Relaxed point defects in ScPd2Ga (Fm-3m)

Each is one defect in a periodic cell, named by the atoms that it adds and removes. Nearby atoms may have rearranged, and its site needn't be the most stable one. Unless it was free, the lattice is the bulk crystal's, which may come from another functional.

One Pd vacancy (Ga16Pd31Sc16), relaxed in r2SCAN:
63
Lattice="-6.3357 6.3357 -6.3357 6.3357 6.3357 -6.3357 6.3357 -6.3357 -6.3357" pbc="T T T"
Pd 4.792 4.792 -17.445
Sc 6.311 3.17 -15.814
Sc 3.17 6.311 -15.814
Ga 6.283 6.283 -15.787
Pd 4.712 1.605 -14.216
Pd 1.605 4.712 -14.216
Pd 4.651 4.651 -14.154
Ga 6.353 3.172 -12.676
Sc 6.311 6.311 -12.673
Ga 3.172 6.353 -12.676
Sc 0.143 0.143 -12.529
Sc 3.025 3.025 -12.529
Pd 4.712 -1.544 -11.066
Pd 4.805 1.584 -11.088
Pd 7.92 1.584 -11.088
Pd 11.034 1.584 -11.088
Pd -1.544 4.712 -11.066
Pd 4.712 4.712 -11.109
Pd 1.584 4.805 -11.088
Pd 1.584 7.92 -11.088
Pd 1.584 11.034 -11.088
Sc 3.025 0.143 -9.646
Sc 0.143 3.025 -9.646
Sc 6.311 -3.143 -9.502
Ga 6.353 -0.004 -9.499
Ga 3.22 3.22 -9.451
Sc 6.334 3.193 -9.479
Ga 9.486 3.172 -9.499
Sc -3.143 6.311 -9.502
Sc 3.193 6.334 -9.479
Ga 6.332 6.332 -9.521
Ga -0.004 6.353 -9.499
Ga 3.172 9.486 -9.499
Pd 1.605 -1.544 -7.959
Pd 4.651 -1.483 -8.021
Pd -1.544 1.605 -7.959
Pd 4.712 1.562 -7.959
Pd -1.483 4.651 -8.021
Pd 1.562 4.712 -7.959
Pd 4.792 -4.773 -7.88
Pd 1.584 1.584 -7.866
Pd 7.92 1.584 -7.92
Pd -4.773 4.792 -7.88
Pd 1.584 7.92 -7.92
Pd 4.853 4.853 -7.819
Sc 3.17 -3.143 -6.361
Ga 6.283 -3.116 -6.388
Sc 6.311 -0.002 -6.361
Sc -3.143 3.17 -6.361
Ga -3.116 6.283 -6.388
Sc -0.002 6.311 -6.361
Ga 3.172 -0.004 -6.319
Ga -0.004 3.172 -6.319
Sc 3.193 3.193 -6.337
Ga 6.332 3.151 -6.34
Ga 3.151 6.332 -6.34
Pd 1.584 -1.584 -4.752
Pd -1.584 1.584 -4.752
Pd 1.584 1.584 -4.752
Pd 4.752 1.584 -4.752
Pd 1.584 4.752 -4.752
Ga 3.172 3.172 -3.185
Pd 1.584 1.584 -1.638
